Relaxed structures from a DFT study of these cases:
- tetrakis(dimethylamido)hafnium adsorbed on a full inhibitor layer of pivalic acid (bound by tBuCOOH + NH2* → C5H9O2* + NH3; 3.4 per nm²) on amorphous Si3N4 with 4.3 NH2 and 4.3 NH per nm²
- the reaction [C5H9O2]* + Hf(NMe2)4 → NMe2* + [C5H9O2]Hf(NMe2)3 (Hf(NMe2)4 = tetrakis(dimethylamido)hafnium) at a full inhibitor layer of pivalic acid (bound by tBuCOOH + NH2* → C5H9O2* + NH3; 3.4 per nm²) on amorphous Si3N4 with 4.3 NH2 and 4.3 NH per nm²
- the reaction N-H* + Hf(NMe2)4 → N-Hf(NMe2)3* + HNMe2 (Hf(NMe2)4 = tetrakis(dimethylamido)hafnium) at a full inhibitor layer of pivalic acid (bound by tBuCOOH + NH2* → C5H9O2* + NH3; 3.4 per nm²) on amorphous Si3N4 with 4.3 NH2 and 4.3 NH per nm²
- tetrakis(dimethylamido)hafnium adsorbed on a full inhibitor layer of pivalic acid (bound by tBuCOOH + NH2* → C5H9O2* + NH3; 3.4 per nm²), less one molecule per cell, on amorphous Si3N4 with 4.3 NH2 and 4.3 NH per nm²
- the reaction N-H* + Hf(NMe2)4 → N-Hf(NMe2)3* + HNMe2 (Hf(NMe2)4 = tetrakis(dimethylamido)hafnium) at a full inhibitor layer of pivalic acid (bound by tBuCOOH + NH2* → C5H9O2* + NH3; 3.4 per nm²), less one molecule per cell, on amorphous Si3N4 with 4.3 NH2 and 4.3 NH per nm²
- the reaction [C5H9O2]* + Hf(NMe2)4 → NMe2* + [C5H9O2]Hf(NMe2)3 (Hf(NMe2)4 = tetrakis(dimethylamido)hafnium) at a full inhibitor layer of pivalic acid (bound by tBuCOOH + NH2* → C5H9O2* + NH3; 3.4 per nm²), less one molecule per cell, on amorphous Si3N4 with 4.3 NH2 and 4.3 NH per nm²

They can include metastable forms and reference structures, such as a clean host or a free molecule. Learned potentials proposed many of the starting structures, and made any amorphous part.

A slab (C28H80HfN46O8Si31), relaxed in r2SCAN+rVV10 with the first 39 atoms held:
194
Lattice="10.7284 0 0 0.5929 10.8538 0 0 0 32.5" pbc="T T F"
H 2.188 4.547 6
H 5.754 2.33 6.18
H 10.494 4.261 6.169
H 3.997 7.335 6.398
H 6.981 8.052 6.418
H 3.483 2.948 6.589
H 6.258 10.457 6.727
H 5.228 4.859 6.786
Si 1.007 4.577 6.898
H 1.956 8.568 7.009
H 10.335 1.802 7.179
N 3.734 6.919 7.282
Si 5.192 1.868 7.478
N 3.711 2.662 7.536
N 8.811 6.255 7.483
H 2.967 10.382 7.474
N 5.474 0.144 7.553
H 8.732 0.884 7.606
H 11.187 8.916 7.608
N 0.959 6.191 7.706
Si 7.428 7.49 7.714
N 8.138 0.096 7.828
Si 4.791 5.75 7.882
Si 2.231 7.385 7.867
N 10.335 8.554 8.019
N 1.193 3.546 8.275
Si 10.277 6.88 8.401
N 3.258 10.443 8.433
Si 10.619 2.415 8.501
N 6.178 6.616 8.522
Si 6.697 0.455 8.707
N 6.376 2.136 8.839
Si 2.889 3.427 8.774
Si 9.291 9.658 8.783
Si 8.696 4.95 8.914
N 7.897 8.588 8.904
N 9.094 3.269 8.985
N 3.942 4.813 9.137
N 2.371 7.853 9.543
N 0.559 1.148 9.548
Si 2.277 0.804 9.61
Si 3.484 9.261 9.636
Si 7.489 3.032 9.837
N 9.785 5.975 9.789
N 7.274 4.743 9.894
N 3.083 2.28 10.013
N 4.987 8.642 10.012
Si 6.642 8.922 10.041
Si 6.42 6.2 10.217
N 7.114 10.535 10.338
N 9.659 10.555 10.282
Si 3.93 5.081 10.833
N 3.437 10.571 10.799
Si 10.54 0.274 10.873
Si 1.978 7.063 11.107
N 7.008 7.594 11.119
N 5.005 6.282 11.23
N 2.309 5.331 11.313
N 7.754 2.466 11.465
Si 10.023 5.759 11.451
Si 8.456 10.33 11.478
Si 3.661 2.454 11.642
Si 4.724 7.941 11.621
N 0.977 9.685 11.573
N 4.653 3.798 11.665
N 0.395 7.043 11.748
N 10.505 4.105 11.76
N 3.053 8.008 12.112
N 4.754 1.261 12.196
N 10.495 1.366 12.241
Si 4.387 10.705 12.25
Si 9.422 2.769 12.268
Si 1.411 4.228 12.331
N 8.989 8.841 12.255
Si 10.658 8.574 12.395
Si 6.463 1.69 12.508
N 8.729 6.046 12.545
Si 7.942 7.534 12.531
N 2.212 2.706 12.603
H 4.96 4.105 12.582
N 5.288 9.283 12.595
Si 2.155 9.362 12.804
N 7.438 0.356 12.871
Si 1.273 1.365 13.199
H 8.526 5.295 13.203
N 2.945 10.828 13.291
H 5.47 9.143 13.579
H 7.976 10.676 13.728
N 0.884 8.803 13.832
O 6.287 2.646 13.899
N 9.041 3.279 13.862
O 1.12 4.811 13.894
O 7.088 7.651 13.991
H 8.469 2.677 14.433
H 9.87 3.537 14.385
O 2.927 6.02 14.45
H 1.018 8.085 14.526
C 1.84 5.575 14.73
O 0.673 1.544 14.754
C 5.907 2.028 15.047
H 5.108 4.673 15.002
O 5.73 0.832 15.1
C 7.508 8.36 15.08
O 8.573 8.926 15.108
H 9.884 5.685 15.159
H 4.711 7.879 15.17
H 3.811 3.578 15.492
H 4.97 9.624 15.522
H 10.359 7.321 15.626
H 7.483 4.231 15.693
O 2.627 1.607 15.846
C 4.74 4.047 15.815
C 1.442 1.382 15.854
C 10.425 6.269 15.904
C 5.1 8.603 15.891
H 0.878 9.805 16.018
C 1.138 5.772 16.075
H 6.332 6.17 16.116
H 9.443 0.884 16.154
C 5.762 2.981 16.218
H 0.449 3.717 16.214
C 6.557 8.321 16.272
H 2.068 7.701 16.435
C 7.124 3.617 16.518
H 7.864 2.845 16.733
H 4.526 4.695 16.668
C 1.085 4.407 16.768
C 6.657 6.905 16.846
H 4.492 8.509 16.795
H 2.458 9.86 16.832
H 2.074 3.96 16.867
H 9.909 6.16 16.861
C 1.947 6.738 16.929
C 1.407 10.149 16.907
H 6.999 10.343 16.896
C 0.693 0.82 17.056
C 9.945 1.208 17.068
H 2.945 6.343 17.128
H 9.824 2.286 17.181
H 7.679 6.672 17.152
H 4.38 1.667 17.254
C 7.035 9.337 17.307
H 7.033 4.244 17.407
C 5.299 2.213 17.454
H 8.057 9.125 17.623
H 6.01 6.826 17.726
H 6.064 1.507 17.781
H 0.661 4.541 17.768
H 0.979 9.663 17.789
H 9.449 0.726 17.915
H 1.436 6.896 17.882
H 6.382 9.293 18.181
H 2.442 0.981 18.33
C 1.388 1.259 18.344
H 5.123 2.922 18.267
H 1.326 2.338 18.486
H 9.793 7.837 18.519
H 3.013 4.376 18.974
H 3.082 8.204 18.968
H 0.91 0.772 19.197
H 10.091 6.331 19.405
H 3.767 9.779 19.381
C 9.83 7.387 19.524
H 4.77 8.319 19.49
H 3.985 5.71 19.617
H 10.36 9.991 19.615
C 3.758 8.716 19.666
C 3.298 4.906 19.895
H 8.809 7.438 19.935
H 0.76 3.904 20.1
N 10.788 8.057 20.372
H 3.853 4.189 20.519
N 2.148 5.439 20.587
C 10.439 9.449 20.569
C 1.208 4.403 20.972
N 3.336 8.517 21.038
H 9.47 9.558 21.081
H 11.194 9.96 21.176
Hf 1.724 7.303 21.285
H 1.685 3.622 21.584
H 0.386 4.824 21.564
H 4.15 10.314 21.801
H 5.228 8.913 21.891
C 4.176 9.227 21.974
H 3.846 9.04 22.998
N 1.339 7.207 23.277
H 10.385 8.451 23.381
H 2.948 5.872 23.511
C 10.998 7.821 24.029
C 2.158 6.344 24.104
H 10.337 7.069 24.485
H 1.567 5.54 24.569
H 0.656 8.449 24.845
H 2.646 6.903 24.917

A slab (C28H80HfN46O8Si31), relaxed in r2SCAN+rVV10 with the first 39 atoms held:
194
Lattice="10.7284 0 0 0.5929 10.8538 0 0 0 32.5" pbc="T T F"
H 2.188 4.547 6
H 5.754 2.33 6.18
H 10.494 4.261 6.169
H 3.997 7.335 6.398
H 6.981 8.052 6.418
H 3.483 2.948 6.589
H 6.258 10.457 6.727
H 5.228 4.859 6.786
Si 1.007 4.577 6.898
H 1.956 8.568 7.009
H 10.335 1.802 7.179
N 3.734 6.919 7.282
Si 5.192 1.868 7.478
N 3.711 2.662 7.536
N 8.811 6.255 7.483
H 2.967 10.382 7.474
N 5.474 0.144 7.553
H 8.732 0.884 7.606
H 11.187 8.916 7.608
N 0.959 6.191 7.706
Si 7.428 7.49 7.714
N 8.138 0.096 7.828
Si 4.791 5.75 7.882
Si 2.231 7.385 7.867
N 10.335 8.554 8.019
N 1.193 3.546 8.275
Si 10.277 6.88 8.401
N 3.258 10.443 8.433
Si 10.619 2.415 8.501
N 6.178 6.616 8.522
Si 6.697 0.455 8.707
N 6.376 2.136 8.839
Si 2.889 3.427 8.774
Si 9.291 9.658 8.783
Si 8.696 4.95 8.914
N 7.897 8.588 8.904
N 9.094 3.269 8.985
N 3.942 4.813 9.137
N 2.371 7.853 9.543
N 0.56 1.148 9.546
Si 2.278 0.804 9.61
Si 3.483 9.261 9.636
Si 7.488 3.033 9.839
N 9.786 5.975 9.789
N 7.274 4.743 9.894
N 3.084 2.281 10.014
N 4.986 8.643 10.012
Si 6.641 8.922 10.039
Si 6.419 6.2 10.216
N 7.114 10.534 10.338
N 9.66 10.556 10.28
Si 3.93 5.081 10.834
N 3.437 10.572 10.799
Si 10.539 0.277 10.871
Si 1.98 7.063 11.108
N 7.005 7.595 11.117
N 5.005 6.282 11.231
N 2.311 5.331 11.317
N 7.752 2.469 11.469
Si 10.025 5.76 11.452
Si 8.458 10.327 11.475
Si 3.663 2.455 11.642
Si 4.726 7.941 11.621
N 0.976 9.689 11.574
N 4.656 3.798 11.665
N 0.398 7.044 11.748
N 10.508 4.107 11.766
N 3.054 8.009 12.112
N 4.755 1.261 12.198
N 10.494 1.371 12.236
N 8.991 8.838 12.248
Si 9.421 2.772 12.271
Si 1.413 4.231 12.338
Si 4.387 10.706 12.251
Si 10.66 8.574 12.393
Si 6.467 1.684 12.513
N 8.729 6.046 12.543
Si 7.943 7.533 12.526
N 2.215 2.708 12.605
H 4.962 4.106 12.583
N 5.287 9.285 12.596
Si 2.156 9.364 12.802
N 7.443 0.35 12.868
Si 1.271 1.369 13.194
H 8.523 5.294 13.199
N 2.944 10.832 13.291
H 5.474 9.148 13.58
H 7.983 10.67 13.726
N 0.888 8.799 13.832
O 6.287 2.616 13.919
N 9.034 3.287 13.863
O 1.124 4.811 13.904
O 7.085 7.648 13.981
H 8.464 2.684 14.436
H 9.861 3.553 14.385
O 2.937 6.01 14.458
H 1.03 8.062 14.504
O 0.655 1.555 14.737
C 1.85 5.568 14.742
H 5.044 4.586 14.975
O 5.754 0.782 15.107
C 5.905 1.982 15.059
H 9.904 5.753 15.146
C 7.499 8.356 15.072
O 8.55 8.948 15.094
H 4.69 7.937 15.173
H 3.754 3.478 15.465
H 5.007 9.662 15.574
H 7.428 4.193 15.737
H 10.409 7.368 15.66
C 4.672 3.967 15.792
H 9.413 0.421 15.912
C 1.361 1.341 15.867
O 2.547 1.544 15.932
C 10.449 6.308 15.911
C 5.108 8.627 15.911
H 6.242 6.155 16.004
H 1.15 9.674 16.032
C 1.151 5.775 16.088
C 5.707 2.927 16.228
H 0.409 3.733 16.238
C 6.558 8.282 16.267
H 2.151 7.672 16.435
C 7.041 3.602 16.567
H 4.438 4.629 16.628
H 9.529 1.999 16.716
C 9.768 0.938 16.804
H 7.782 2.853 16.849
C 1.058 4.416 16.789
C 6.611 6.837 16.766
H 4.506 8.522 16.817
H 2.034 3.944 16.909
H 9.919 6.187 16.858
C 1.98 6.725 16.945
C 0.539 0.752 17.007
H 7.629 6.547 17.036
C 1.472 10.109 16.978
H 7.077 10.254 16.992
H 2.546 9.957 17.097
H 4.338 1.57 17.235
H 2.957 6.296 17.172
C 7.078 9.225 17.349
H 6.894 4.258 17.426
C 5.233 2.147 17.453
H 8.095 8.96 17.643
H 9.229 0.539 17.667
H 5.979 6.738 17.653
H 6.013 1.468 17.804
H 0.626 4.573 17.78
H 0.952 9.599 17.794
H 1.458 6.924 17.885
H 6.43 9.156 18.226
C 0.987 1.354 18.34
H 5.014 2.852 18.259
H 2.075 1.358 18.421
H 0.628 2.377 18.455
H 4.199 5.157 18.836
H 9.697 7.066 18.824
H 3.22 8.478 19.142
H 0.576 0.759 19.16
H 10.081 9.407 19.427
H 2.172 3.869 19.574
H 3.376 10.187 19.554
H 10.424 5.779 19.799
H 4.723 6.533 19.825
C 9.988 6.783 19.847
H 4.754 9.089 19.779
C 4.252 5.547 19.865
C 3.66 9.175 19.872
H 4.925 4.878 20.425
H 9.06 6.717 20.437
N 10.923 7.729 20.414
C 10.36 9.063 20.436
N 2.947 5.625 20.476
C 2.324 4.32 20.565
H 11.078 9.779 20.846
H 1.345 4.384 21.056
H 9.447 9.111 21.051
H 2.935 3.617 21.153
N 3.205 8.875 21.216
Hf 1.998 7.252 21.265
H 3.42 10.831 21.981
C 3.728 9.796 22.195
H 4.829 9.786 22.216
N 1.596 6.833 23.211
H 3.368 9.533 23.191
H 10.551 7.949 23.336
H 3.281 5.596 23.426
C 2.427 5.952 24.008
C 0.443 7.296 23.954
H 10.542 6.458 24.292
H 1.867 5.071 24.357
H 2.817 6.463 24.9
H 0.74 7.858 24.852

A slab (C28H80HfN46O8Si31), relaxed in r2SCAN+rVV10 with the first 39 atoms held:
194
Lattice="10.7284 0 0 0.5929 10.8538 0 0 0 32.5" pbc="T T F"
H 2.188 4.547 6
H 5.754 2.33 6.18
H 10.494 4.261 6.169
H 3.997 7.335 6.398
H 6.981 8.052 6.418
H 3.483 2.948 6.589
H 6.258 10.457 6.727
H 5.228 4.859 6.786
Si 1.007 4.577 6.898
H 1.956 8.568 7.009
H 10.335 1.802 7.179
N 3.734 6.919 7.282
Si 5.192 1.868 7.478
N 3.711 2.662 7.536
N 8.811 6.255 7.483
H 2.967 10.382 7.474
N 5.474 0.144 7.553
H 8.732 0.884 7.606
H 11.187 8.916 7.608
N 0.959 6.191 7.706
Si 7.428 7.49 7.714
N 8.138 0.096 7.828
Si 4.791 5.75 7.882
Si 2.231 7.385 7.867
N 10.335 8.554 8.019
N 1.193 3.546 8.275
Si 10.277 6.88 8.401
N 3.258 10.443 8.433
Si 10.619 2.415 8.501
N 6.178 6.616 8.522
Si 6.697 0.455 8.707
N 6.376 2.136 8.839
Si 2.889 3.427 8.774
Si 9.291 9.658 8.783
Si 8.696 4.95 8.914
N 7.897 8.588 8.904
N 9.094 3.269 8.985
N 3.942 4.813 9.137
N 2.371 7.853 9.543
N 0.558 1.146 9.547
Si 2.277 0.804 9.61
Si 3.484 9.261 9.636
Si 7.49 3.032 9.836
N 9.785 5.976 9.79
N 7.274 4.742 9.894
N 3.084 2.28 10.012
N 4.987 8.642 10.012
Si 6.643 8.922 10.041
Si 6.42 6.2 10.217
N 7.116 10.534 10.339
N 9.661 10.552 10.284
Si 3.93 5.081 10.834
N 3.435 10.571 10.799
Si 10.542 0.273 10.874
Si 1.98 7.063 11.108
N 7.008 7.594 11.119
N 5.006 6.281 11.232
N 2.311 5.33 11.318
N 7.757 2.464 11.462
Si 10.023 5.758 11.451
Si 8.458 10.329 11.479
Si 3.663 2.455 11.639
Si 4.727 7.941 11.621
N 0.976 9.685 11.577
N 4.657 3.797 11.661
N 0.397 7.042 11.748
N 10.506 4.104 11.758
N 3.055 8.007 12.114
N 4.754 1.26 12.192
N 10.499 1.366 12.242
Si 4.387 10.705 12.248
Si 9.424 2.768 12.266
Si 1.41 4.229 12.335
N 8.99 8.841 12.259
Si 10.659 8.572 12.396
Si 6.464 1.689 12.503
N 8.73 6.045 12.547
Si 7.943 7.533 12.531
N 2.216 2.709 12.603
H 4.965 4.103 12.579
N 5.29 9.285 12.593
Si 2.156 9.361 12.805
N 7.438 0.356 12.871
Si 1.278 1.369 13.197
H 8.532 5.297 13.208
N 2.946 10.829 13.292
H 5.471 9.147 13.577
H 7.97 10.675 13.728
N 0.887 8.794 13.835
O 6.287 2.647 13.89
N 9.045 3.272 13.861
O 1.103 4.802 13.903
O 7.084 7.648 13.988
H 8.481 2.661 14.431
H 9.874 3.532 14.382
O 2.909 6.007 14.459
H 1.028 8.061 14.512
C 1.824 5.558 14.743
O 0.692 1.563 14.753
C 5.909 2.034 15.041
H 5.077 4.668 14.988
O 5.726 0.839 15.102
H 4.687 7.866 15.13
C 7.482 8.366 15.078
O 8.539 8.946 15.118
H 9.847 5.619 15.258
H 3.805 3.558 15.511
H 4.928 9.607 15.51
H 7.467 4.259 15.621
H 10.338 7.279 15.612
C 4.733 4.043 15.813
C 1.454 1.396 15.858
O 2.638 1.622 15.864
C 10.415 6.244 15.949
C 5.063 8.582 15.865
H 1.037 9.789 15.971
H 9.468 0.755 16.087
C 1.134 5.755 16.096
H 6.29 6.163 16.077
C 5.777 2.996 16.206
H 0.477 3.692 16.256
C 6.517 8.308 16.258
H 2.044 7.7 16.426
C 7.138 3.65 16.463
H 7.894 2.889 16.661
H 4.524 4.695 16.664
C 1.096 4.4 16.808
C 6.623 6.886 16.814
H 4.446 8.469 16.76
H 2.091 3.971 16.928
H 9.938 6.186 16.932
C 1.946 6.738 16.928
H 2.555 9.906 16.892
C 1.491 10.151 16.895
H 6.904 10.328 16.92
C 0.696 0.812 17.04
C 9.931 1.124 17.003
H 9.758 2.198 17.086
H 2.954 6.36 17.106
H 7.649 6.647 17.102
H 4.424 1.694 17.294
H 7.069 4.283 17.349
C 6.969 9.316 17.312
C 5.352 2.236 17.46
H 7.998 9.127 17.619
H 5.986 6.796 17.699
H 1.018 9.649 17.74
H 6.125 1.527 17.764
H 0.656 4.535 17.802
H 9.438 0.642 17.852
H 1.447 6.892 17.887
H 6.318 9.234 18.186
H 5.211 2.95 18.275
H 10.231 8.255 18.345
H 2.393 1.067 18.369
C 1.322 1.273 18.355
H 1.175 2.34 18.529
H 8.305 2.931 19.045
H 0.855 0.728 19.18
H 8.943 7.381 19.174
H 3.067 3.78 19.302
C 9.836 7.99 19.336
H 2.712 5.509 19.403
H 1.809 8.346 19.55
H 7.158 5.135 19.715
H 9.858 2.563 19.808
H 9.521 8.927 19.821
C 8.882 3.021 19.975
C 2.816 4.597 19.995
N 10.801 7.27 20.136
N 9.036 4.398 20.381
C 1.246 8.06 20.45
C 7.763 5.045 20.631
H 8.35 2.431 20.739
N 1.601 4.32 20.726
H 3.678 4.724 20.67
H 1.961 2.247 20.961
Hf 10.653 5.443 21.014
H 7.909 6.059 21.025
H 0.987 8.988 20.984
H 1.936 7.494 21.09
H 7.164 4.494 21.371
C 1.735 3.14 21.56
H 0.805 2.94 22.105
H 2.535 3.251 22.307
N 10.341 5.674 23.025
H 9.322 3.848 23.226
H 0.53 7.558 23.19
C 9.681 4.679 23.841
C 10.775 6.803 23.816
H 9.93 7.293 24.324
H 8.81 5.098 24.368
H 10.352 4.263 24.609
H 0.765 6.508 24.597

A slab (C23H73HfN47O6Si31), relaxed in r2SCAN+rVV10 with the first 39 atoms held:
181
Lattice="10.7284 0 0 0.5929 10.8538 0 0 0 30" pbc="T T F"
H 2.188 4.547 6
H 5.754 2.33 6.18
H 10.494 4.261 6.169
H 3.997 7.335 6.398
H 6.981 8.052 6.418
H 3.483 2.948 6.589
H 6.258 10.457 6.727
H 5.228 4.859 6.786
Si 1.007 4.577 6.898
H 1.956 8.568 7.009
H 10.335 1.802 7.178
N 3.734 6.919 7.282
Si 5.192 1.868 7.478
N 3.711 2.662 7.536
N 8.811 6.255 7.483
H 2.967 10.382 7.474
N 5.474 0.144 7.553
H 8.732 0.884 7.606
H 11.187 8.916 7.608
N 0.959 6.191 7.706
Si 7.428 7.49 7.714
N 8.138 0.096 7.828
Si 4.791 5.75 7.882
Si 2.231 7.385 7.867
N 10.335 8.554 8.019
N 1.193 3.546 8.275
Si 10.277 6.88 8.401
N 3.258 10.443 8.433
Si 10.619 2.415 8.501
N 6.178 6.616 8.522
Si 6.697 0.455 8.707
N 6.376 2.136 8.839
Si 2.889 3.427 8.774
Si 9.291 9.658 8.783
Si 8.696 4.95 8.914
N 7.897 8.588 8.904
N 9.094 3.269 8.985
N 3.942 4.813 9.137
N 2.371 7.853 9.543
Si 2.259 0.793 9.614
N 0.537 1.135 9.552
Si 3.486 9.261 9.634
Si 7.498 3.029 9.845
N 9.811 5.948 9.787
N 7.275 4.741 9.891
N 3.072 2.258 9.993
N 4.977 8.631 10.026
Si 6.635 8.918 10.037
Si 6.418 6.195 10.213
N 7.096 10.531 10.34
N 9.636 10.525 10.318
Si 3.933 5.089 10.826
N 3.417 10.56 10.81
Si 10.518 0.275 10.888
Si 1.964 7.072 11.102
N 7.043 7.584 11.084
N 5.011 6.287 11.243
N 2.305 5.348 11.286
N 7.809 2.466 11.464
Si 10.045 5.753 11.453
Si 8.41 10.359 11.515
Si 3.676 2.445 11.607
N 4.673 3.774 11.554
Si 4.698 7.938 11.643
N 0.954 9.694 11.61
N 11.103 7.07 11.735
N 10.546 4.138 11.889
N 3.026 7.993 12.149
N 4.741 1.26 12.234
N 10.5 1.371 12.254
Si 9.436 2.771 12.299
Si 4.379 10.702 12.261
Si 1.481 4.251 12.364
Si 10.624 8.584 12.407
N 8.941 8.87 12.375
H 5.037 4.034 12.467
N 8.73 6.029 12.511
Si 7.93 7.506 12.504
Si 6.449 1.787 12.558
N 2.231 2.703 12.568
N 5.269 9.271 12.607
Si 2.128 9.359 12.835
N 7.388 0.404 12.905
Si 1.293 1.385 13.182
H 8.535 5.313 13.202
N 2.929 10.824 13.311
H 5.651 9.227 13.548
H 7.782 10.677 13.712
N 6.181 2.873 13.828
N 9.025 3.206 13.925
O 1.488 4.935 13.943
N 0.839 8.784 13.865
O 3.728 5.005 14.026
O 7.104 7.461 13.966
H 6.876 3.521 14.161
H 5.311 2.884 14.336
H 9.833 3.56 14.425
H 8.623 2.462 14.485
H 0.952 8.005 14.498
C 2.657 5.184 14.564
O 0.73 1.653 14.736
C 7.193 8.208 15.077
O 6.802 9.356 15.106
H 8.998 6.049 15.246
H 2.612 7.858 15.403
H 4.194 7.098 15.544
H 7.387 5.482 15.699
C 1.501 1.616 15.841
O 2.671 1.916 15.832
H 0.494 6.39 15.902
H 9.731 8.475 15.872
C 2.57 5.731 15.989
C 8.231 6.096 16.02
C 3.193 7.138 15.976
H 9.541 0.85 16.113
H 1.214 9.976 16.155
H 7.138 1.903 16.278
C 7.799 7.53 16.3
H 0.705 4.763 16.539
H 4.482 4.865 16.526
C 1.141 5.765 16.518
H 5.797 3 16.593
C 9.012 8.394 16.691
H 9.772 2.438 16.859
H 3.115 3.819 16.914
C 3.453 4.854 16.889
H 8.644 5.657 16.932
C 9.979 1.37 16.966
C 6.706 2.571 17.037
H 3.265 7.51 17.001
H 8.695 9.403 16.959
C 0.752 1.101 17.064
H 2.666 10.223 17.147
C 1.598 10.436 17.069
H 7.411 3.386 17.223
H 5.922 6.9 17.216
H 5.926 0.017 17.33
C 6.767 7.556 17.435
H 1.131 6.163 17.536
H 4.553 1.103 17.57
H 9.515 7.943 17.551
H 6.392 8.567 17.599
H 9.48 1.022 17.875
H 3.44 5.259 17.904
H 1.087 9.99 17.927
C 5.495 0.757 18.019
C 1.337 1.731 18.326
N 6.409 1.863 18.257
H 1.187 2.814 18.338
H 2.407 1.537 18.398
H 7.24 7.203 18.354
H 5.25 0.244 18.959
H 9.422 4.831 19.04
H 0.845 1.311 19.207
H 9.577 3.083 19.276
H 8.257 10.094 19.345
H 9.989 10.042 19.704
H 4.085 2.855 19.821
C 9.323 4.021 19.781
C 8.992 10.221 20.144
Hf 7.019 2.177 20.158
N 7.99 3.958 20.343
H 7.666 6.046 20.378
H 10.092 4.192 20.552
N 8.297 0.684 20.731
C 4.05 2.567 20.875
H 8.824 9.426 20.887
H 3.35 1.721 20.968
C 7.638 5.17 21.045
H 10.295 0.739 21.442
N 5.373 2.227 21.356
H 3.616 3.407 21.438
H 6.632 5.093 21.458
C 9.26 0.871 21.796
H 8.334 5.379 21.873
H 9.184 1.88 22.214
H 9.107 0.155 22.618
C 5.357 1.828 22.746
H 4.708 0.954 22.915
H 6.362 1.56 23.085
H 4.989 2.636 23.396

A slab (C23H73HfN47O6Si31), relaxed in r2SCAN+rVV10 with the first 39 atoms held:
181
Lattice="10.7284 0 0 0.5929 10.8538 0 0 0 30" pbc="T T F"
H 2.188 4.547 6
H 5.754 2.33 6.18
H 10.494 4.261 6.169
H 3.997 7.335 6.398
H 6.981 8.052 6.418
H 3.483 2.948 6.589
H 6.258 10.457 6.727
H 5.228 4.859 6.786
Si 1.007 4.577 6.898
H 1.956 8.568 7.009
H 10.335 1.802 7.178
N 3.734 6.919 7.282
Si 5.192 1.868 7.478
N 3.711 2.662 7.536
N 8.811 6.255 7.483
H 2.967 10.382 7.474
N 5.474 0.144 7.553
H 8.732 0.884 7.606
H 11.187 8.916 7.608
N 0.959 6.191 7.706
Si 7.428 7.49 7.714
N 8.138 0.096 7.828
Si 4.791 5.75 7.882
Si 2.231 7.385 7.867
N 10.335 8.554 8.019
N 1.193 3.546 8.275
Si 10.277 6.88 8.401
N 3.258 10.443 8.433
Si 10.619 2.415 8.501
N 6.178 6.616 8.522
Si 6.697 0.455 8.707
N 6.376 2.136 8.839
Si 2.889 3.427 8.774
Si 9.291 9.658 8.783
Si 8.696 4.95 8.914
N 7.897 8.588 8.904
N 9.094 3.269 8.985
N 3.942 4.813 9.137
N 2.371 7.853 9.543
Si 2.26 0.794 9.614
N 0.538 1.136 9.554
Si 3.485 9.261 9.634
Si 7.496 3.029 9.848
N 9.813 5.947 9.786
N 7.274 4.741 9.891
N 3.077 2.258 9.993
N 4.976 8.631 10.026
Si 6.635 8.918 10.036
Si 6.417 6.196 10.212
N 7.093 10.531 10.34
N 9.633 10.528 10.319
Si 3.934 5.09 10.825
N 3.419 10.56 10.81
Si 10.516 0.277 10.888
Si 1.964 7.074 11.1
N 7.043 7.583 11.08
N 5.011 6.288 11.243
N 2.305 5.349 11.279
N 7.8 2.472 11.473
Si 10.047 5.753 11.452
Si 8.407 10.357 11.515
Si 3.678 2.446 11.608
N 4.676 3.777 11.564
Si 4.696 7.939 11.643
N 0.953 9.693 11.601
N 11.103 7.072 11.735
N 10.547 4.137 11.888
N 3.024 7.996 12.148
N 4.741 1.261 12.237
N 10.498 1.373 12.256
Si 9.434 2.773 12.301
Si 4.38 10.702 12.262
Si 1.481 4.252 12.358
Si 10.622 8.586 12.405
N 8.938 8.867 12.376
H 5.007 4.052 12.485
N 8.731 6.025 12.506
Si 7.928 7.501 12.5
Si 6.446 1.786 12.575
N 2.231 2.707 12.563
N 5.268 9.272 12.608
Si 2.126 9.367 12.829
N 7.385 0.399 12.907
Si 1.293 1.391 13.18
H 8.532 5.303 13.19
N 2.929 10.829 13.31
H 5.644 9.223 13.552
H 7.79 10.675 13.719
N 6.185 2.822 13.895
N 9.016 3.216 13.921
O 1.496 4.959 13.925
N 0.836 8.803 13.86
O 3.737 5.04 14.009
O 7.086 7.434 13.95
H 6.833 3.537 14.179
H 5.288 2.861 14.357
H 9.829 3.536 14.436
H 8.571 2.491 14.473
C 2.663 5.245 14.53
H 0.947 8.053 14.526
O 0.738 1.68 14.732
C 7.154 8.154 15.08
O 6.752 9.297 15.13
H 8.89 5.92 15.223
H 2.724 7.961 15.248
H 4.262 7.137 15.474
H 7.257 5.429 15.691
H 0.491 6.512 15.746
H 9.71 8.312 15.737
C 1.525 1.709 15.826
O 2.693 2.013 15.787
C 2.568 5.864 15.924
C 3.251 7.241 15.871
C 8.132 6.003 16.003
H 9.501 1.229 16.242
H 0.972 10.183 16.152
C 7.771 7.456 16.286
H 7.021 0.928 16.397
C 1.134 5.96 16.429
H 4.423 4.923 16.512
H 0.696 4.965 16.55
C 9.042 8.264 16.601
H 9.969 2.807 16.899
H 6.47 3.374 16.927
H 2.998 3.977 16.934
C 3.396 4.988 16.87
H 8.534 5.546 16.91
H 3.311 7.653 16.881
H 8.795 9.287 16.881
H 5.413 0.469 16.952
C 10.049 1.726 17.043
C 0.779 1.268 17.078
H 2.466 10.235 17.106
C 1.431 10.582 17.059
C 6.437 0.678 17.297
H 5.922 6.903 17.295
H 4.868 2.765 17.374
H 1.115 6.46 17.401
H 9.578 7.788 17.425
C 6.794 7.537 17.465
H 6.454 8.56 17.625
H 7.437 10.613 17.72
C 5.879 2.952 17.757
H 3.398 5.435 17.868
H 0.892 10.19 17.927
H 9.562 1.493 17.993
H 2.545 1.529 18.31
N 6.469 1.737 18.278
C 1.49 1.803 18.318
H 1.425 2.892 18.374
H 7.295 7.188 18.371
H 5.803 3.724 18.534
H 8.335 4.167 18.821
H 1.023 1.39 19.216
H 10.043 3.991 19.247
H 9.007 9.17 19.619
H 9.775 10.762 19.571
C 9.026 4.076 19.663
H 4.152 1.332 20.182
Hf 7.057 1.724 20.216
H 8.989 5.017 20.235
C 9.245 10.057 20.225
N 8.682 2.936 20.481
H 3.55 2.914 20.698
N 8.057 10.667 20.784
C 4.159 2.049 21.009
H 9.955 9.743 21.006
H 7.017 8.858 21.117
H 10.644 2.621 21.22
N 5.516 2.43 21.344
C 9.611 2.758 21.577
C 7.343 9.762 21.654
H 3.646 1.579 21.862
H 6.457 10.248 22.065
H 9.345 1.878 22.17
H 5.005 4.294 22.206
H 9.617 3.627 22.253
C 5.56 3.373 22.438
H 7.967 9.429 22.497
H 6.592 3.653 22.662
H 5.117 2.953 23.354
